Relaxed structures from a DFT study of Si at the Σ13 (431)[-111] symmetric tilt grain boundary in bcc Mo

They can include metastable forms and reference structures, such as a clean host or a free molecule. Learned potentials proposed many of the starting structures, and made any amorphous part.

A bicrystal and its third vector (Mo159Si), relaxed in r2SCAN:
160
Lattice="10.9146 0 0.0061 -4.5477 9.2756 -0.0112 0.0142 -0.0234 25.1617" pbc="T T T"
Mo 1.444 1.672 0.617
Mo 4.173 1.666 0.619
Mo 6.902 1.666 0.619
Mo 9.629 1.669 0.619
Mo -2.054 4.206 0.889
Mo 0.674 4.209 0.897
Mo 3.403 4.209 0.898
Mo 6.13 4.204 0.894
Mo -2.866 6.837 1.708
Mo -0.14 6.839 1.71
Mo 2.589 6.839 1.714
Mo 5.318 6.835 1.715
Mo -3.892 9.242 2.315
Mo -1.167 9.245 2.323
Mo 1.564 9.244 2.33
Mo 4.294 9.244 2.33
Mo -0.269 2.52 2.94
Mo 2.46 2.518 2.945
Mo 5.189 2.52 2.946
Mo 7.916 2.52 2.945
Mo -1.122 4.976 3.449
Mo 1.606 4.976 3.457
Mo 4.335 4.977 3.455
Mo 7.066 4.975 3.455
Mo -2.054 7.481 4.153
Mo 0.675 7.481 4.153
Mo 3.402 7.477 4.157
Mo 6.135 7.481 4.155
Mo 1.58 0.71 4.778
Mo 4.308 0.709 4.777
Mo 7.034 0.711 4.776
Mo 9.764 0.704 4.768
Mo 0.658 3.21 5.379
Mo 3.387 3.211 5.38
Mo 6.112 3.209 5.379
Mo 8.845 3.209 5.381
Mo -0.22 5.699 5.959
Mo 2.51 5.701 5.968
Mo 5.238 5.696 5.966
Mo 7.967 5.697 5.966
Mo -3.883 8.211 6.63
Mo -1.157 8.212 6.632
Mo 1.571 8.21 6.639
Mo 4.306 8.217 6.633
Mo -0.214 1.421 7.217
Mo 2.513 1.426 7.234
Mo 7.968 1.422 7.225
Mo 5.227 1.428 7.251
Mo -1.133 3.924 7.823
Mo 1.594 3.926 7.829
Mo 4.318 3.927 7.83
Mo 7.046 3.925 7.832
Mo -2.042 6.419 8.44
Mo 0.678 6.434 8.441
Mo 3.409 6.432 8.433
Mo 6.131 6.424 8.437
Mo -2.985 8.927 9.14
Mo -0.256 8.935 9.149
Mo 2.476 8.933 9.145
Mo 5.205 8.933 9.141
Mo 8.892 2.105 9.65
Mo 0.708 2.108 9.652
Mo 3.396 2.128 9.718
Mo 6.167 2.114 9.661
Mo -0.198 4.645 10.277
Mo 2.522 4.675 10.266
Mo 5.247 4.667 10.275
Mo 7.978 4.67 10.267
Mo -1.23 7.073 10.858
Mo 1.499 7.068 10.878
Mo 4.229 7.074 10.872
Mo 6.954 7.074 10.869
Mo -0.206 0.441 11.723
Mo 5.244 0.421 11.711
Mo 7.947 0.405 11.709
Mo 2.502 0.427 11.764
Mo -0.996 2.947 11.949
Si 1.723 2.977 11.91
Mo 7.188 2.948 11.966
Mo 4.445 2.974 11.968
Mo -3.255 7.556 13.193
Mo -0.522 7.555 13.182
Mo 2.209 7.578 13.199
Mo 4.942 7.573 13.199
Mo 0.285 4.994 13.397
Mo 2.984 5.03 13.387
Mo 5.722 5.033 13.484
Mo 8.433 5.023 13.469
Mo 1.075 2.384 14.217
Mo 3.792 2.388 14.269
Mo 6.515 2.39 14.284
Mo 9.257 2.392 14.281
Mo 2.086 -0.011 14.884
Mo 7.547 -0.009 14.898
Mo 10.278 -0.012 14.903
Mo 0.267 9.252 14.877
Mo -1.524 6.695 15.492
Mo 1.199 6.697 15.498
Mo 3.922 6.706 15.51
Mo 6.656 6.715 15.516
Mo -0.667 4.237 15.994
Mo 2.048 4.238 15.994
Mo 7.51 4.249 16.023
Mo 4.777 4.256 16.011
Mo 0.257 1.744 16.716
Mo 2.976 1.749 16.71
Mo 5.701 1.747 16.714
Mo 8.439 1.75 16.72
Mo -3.38 8.516 17.331
Mo -0.653 8.515 17.323
Mo 2.077 8.515 17.334
Mo 4.805 8.522 17.338
Mo -2.454 6.009 17.928
Mo 0.272 6.008 17.924
Mo 2.997 6.011 17.933
Mo 5.725 6.013 17.936
Mo -1.579 3.526 18.52
Mo 1.147 3.524 18.519
Mo 3.874 3.526 18.522
Mo 6.602 3.526 18.526
Mo 2.086 1.014 19.194
Mo 4.812 1.012 19.195
Mo 7.54 1.015 19.198
Mo 10.268 1.013 19.198
Mo -1.584 7.801 19.78
Mo 1.142 7.8 19.784
Mo 3.87 7.799 19.788
Mo 6.601 7.801 19.786
Mo -0.663 5.296 20.382
Mo 2.064 5.297 20.389
Mo 4.793 5.299 20.392
Mo 7.522 5.299 20.39
Mo 0.25 2.793 20.996
Mo 2.98 2.795 21
Mo 5.707 2.794 21.003
Mo 8.436 2.793 21.004
Mo 1.183 0.29 21.707
Mo 3.911 0.289 21.706
Mo 6.638 0.29 21.708
Mo 9.368 0.29 21.707
Mo -2.512 7.108 22.213
Mo 0.216 7.109 22.214
Mo 2.945 7.11 22.219
Mo 5.674 7.109 22.22
Mo -1.589 4.558 22.829
Mo 1.14 4.556 22.835
Mo 3.868 4.556 22.836
Mo 6.597 4.556 22.837
Mo 2.163 2.149 23.444
Mo -0.566 2.15 23.44
Mo 4.892 2.151 23.448
Mo 7.621 2.151 23.448
Mo -4.299 8.797 24.262
Mo -1.572 8.797 24.265
Mo 1.156 8.797 24.265
Mo 3.884 8.797 24.268
Mo -0.801 6.257 24.539
Mo 1.925 6.256 24.544
Mo 4.655 6.257 24.544
Mo 7.385 6.259 24.544
